Relaxed structures from a DFT study of gaseous SiCl3(NEtMe); name: trichloro(ethylmethylamino)silane

They can include metastable forms and fragments. An ion may have rearranged or come apart. Learned potentials proposed many of the starting structures.

The neutral form of SiCl3(NEtMe) (3 C, 3 Cl, 8 H, 1 N and 1 Si atoms, singlet), relaxed in ωB97X-D3(BJ):
16
pbc="F F F"
Si 1.544 0.576 0.886
Cl 2.719 -1.068 0.58
Cl 1.797 1.077 2.842
Cl 2.263 2.068 -0.286
C -0.469 -0.401 -1.833
C -0.702 0.64 -0.739
N -0.081 0.304 0.543
C -0.792 -0.699 1.331
H 0.605 -0.496 -2.057
H -0.988 -0.112 -2.76
H -0.841 -1.394 -1.534
H -0.32 1.617 -1.068
H -1.783 0.772 -0.559
H -1.82 -0.357 1.535
H -0.293 -0.85 2.299
H -0.841 -1.676 0.82

The cation of SiCl3(NEtMe) (3 C, 3 Cl, 8 H, 1 N and 1 Si atoms, charge +1, doublet), relaxed in ωB97X-D3(BJ):
16
pbc="F F F"
Si 1.653 0.568 0.855
Cl 2.583 -1.184 0.65
Cl 1.637 1.249 2.727
Cl 2.229 1.933 -0.473
C -0.331 -0.345 -1.879
C -0.77 0.569 -0.716
N -0.094 0.164 0.5
C -0.809 -0.692 1.416
H 0.747 -0.259 -2.075
H -0.874 -0.027 -2.781
H -0.579 -1.396 -1.671
H -0.49 1.611 -0.935
H -1.855 0.503 -0.552
H -1.592 -0.086 1.91
H -0.141 -1.115 2.176
H -1.315 -1.491 0.849

The anion of SiCl3(NEtMe) (3 C, 3 Cl, 8 H, 1 N and 1 Si atoms, charge -1, doublet), relaxed in ωB97X-D3(BJ):
16
pbc="F F F"
Si 0.633 -1.943 -0.312
Cl 1.359 -2.667 1.549
Cl -1.542 -2.642 -0.076
Cl 2.68 -1.805 -1.318
C -1.741 1.076 0.181
C -0.703 0.447 -0.751
N 0.352 -0.252 -0.039
C 1.397 0.607 0.473
H -2.232 0.285 0.768
H -1.277 1.79 0.881
H -2.511 1.62 -0.395
H -1.216 -0.261 -1.418
H -0.259 1.229 -1.403
H 2.124 0.018 1.049
H 0.983 1.379 1.149
H 1.952 1.121 -0.338
